Relaxed structures: In0.3125Ga0.6875As0.3125Sb0.6875/GaSb on GaSb(001)

Each layer is strained to the substrate's lattice, and an alloy is one quasirandom cell.

A superlattice of the two layers (As6Ga41In7Sb42), relaxed in r2SCAN:
96
Lattice="8.6394 0 0 0 8.6394 0 0 0 36.598" pbc="T T T"
Ga 0.017 4.327 0.624
Ga 4.31 4.318 0.62
Ga 4.379 8.612 0.796
In 8.581 8.621 0.799
Sb 6.479 4.39 2.095
Sb 2.168 4.303 2.166
As 6.381 8.536 2.257
Sb 2.252 0.017 2.395
In 6.463 2.102 3.705
Ga 6.445 6.507 3.674
Ga 2.183 2.25 3.842
Ga 2.187 6.396 3.766
Sb 8.617 6.389 5.198
Sb 4.338 6.382 5.28
Sb 0.047 2.268 5.378
Sb 4.282 2.278 5.415
Ga 8.56 4.401 6.943
In 0.044 8.58 6.881
In 4.272 8.608 6.941
Ga 4.417 4.377 6.989
As 6.495 4.446 8.367
Sb 2.16 4.36 8.452
Sb 6.502 8.534 8.559
Sb 2.129 8.628 8.685
In 6.553 2.317 9.926
Ga 6.478 6.338 9.999
Ga 2.076 2.234 10.054
Ga 2.169 6.426 10.103
As 8.626 6.346 11.348
As 4.337 6.43 11.416
Sb 4.266 2.18 11.532
As 0.055 2.285 11.461
Ga 0.032 4.361 12.816
In 8.574 8.592 12.801
Ga 4.297 4.447 12.897
Ga 4.389 8.485 12.877
Sb 6.502 4.418 14.311
As 6.401 8.508 14.316
Sb 2.145 4.368 14.417
Sb 2.234 8.6 14.42
In 6.454 2.053 15.797
Ga 6.476 6.562 15.845
Ga 2.184 2.166 15.895
Ga 2.143 6.486 15.978
Sb 0.062 2.134 17.45
Sb 4.341 6.491 17.433
Sb 8.601 6.515 17.441
Sb 4.257 2.156 17.498
Ga 8.627 4.326 18.939
Ga 0.011 0.002 18.997
Ga 4.329 4.339 18.975
Ga 4.304 8.626 18.99
Sb 6.476 0.011 20.499
Sb 2.151 4.338 20.478
Sb 6.486 4.316 20.494
Sb 2.159 8.623 20.527
Ga 2.158 2.173 22.008
Ga 6.476 2.163 22.027
Ga 2.155 6.468 22.042
Ga 6.483 6.483 22.013
Sb 0.002 2.164 23.541
Sb 4.313 2.166 23.545
Sb 4.325 6.475 23.547
Sb 8.632 6.477 23.551
Ga -0.001 0.002 25.064
Ga 4.319 0 25.067
Ga 4.321 4.32 25.075
Ga 8.637 4.318 25.072
Sb 6.482 0.001 26.593
Sb 2.157 4.321 26.594
Sb 6.481 4.319 26.597
Sb 2.156 8.638 26.59
Ga 2.156 2.158 28.114
Ga 6.483 2.16 28.117
Ga 2.155 6.481 28.117
Ga 6.484 6.478 28.12
Sb 0 2.164 29.646
Sb 4.32 2.155 29.629
Sb 4.317 6.481 29.634
Sb 0.002 6.472 29.654
Ga 4.313 4.315 31.145
Ga 4.324 0 31.158
Ga 8.636 0.002 31.163
Ga 0.006 4.314 31.191
Sb 2.163 0.007 32.675
Sb 2.185 4.305 32.708
Sb 6.455 4.316 32.681
Sb 6.478 8.635 32.688
Ga 2.184 2.134 34.241
Ga 6.457 2.159 34.206
Ga 2.183 6.495 34.193
Ga 6.46 6.472 34.209
Sb 8.625 2.196 35.703
Sb 0.012 6.434 35.676
Sb 4.339 2.107 35.789
Sb 4.312 6.509 35.759
